Relaxed crystal structures

HgCdTe2 (P-4m2), relaxed in HSEsol:
{"group": "P-4m2", "cell": {"a": 4.582, "c": 6.467}, "sites": [["Hg", "1a", 0, 0, 0], ["Cd", "1c", 0.5, 0.5, 0.5], ["Te", "2g", 0, 0.5, 0.2502]]}
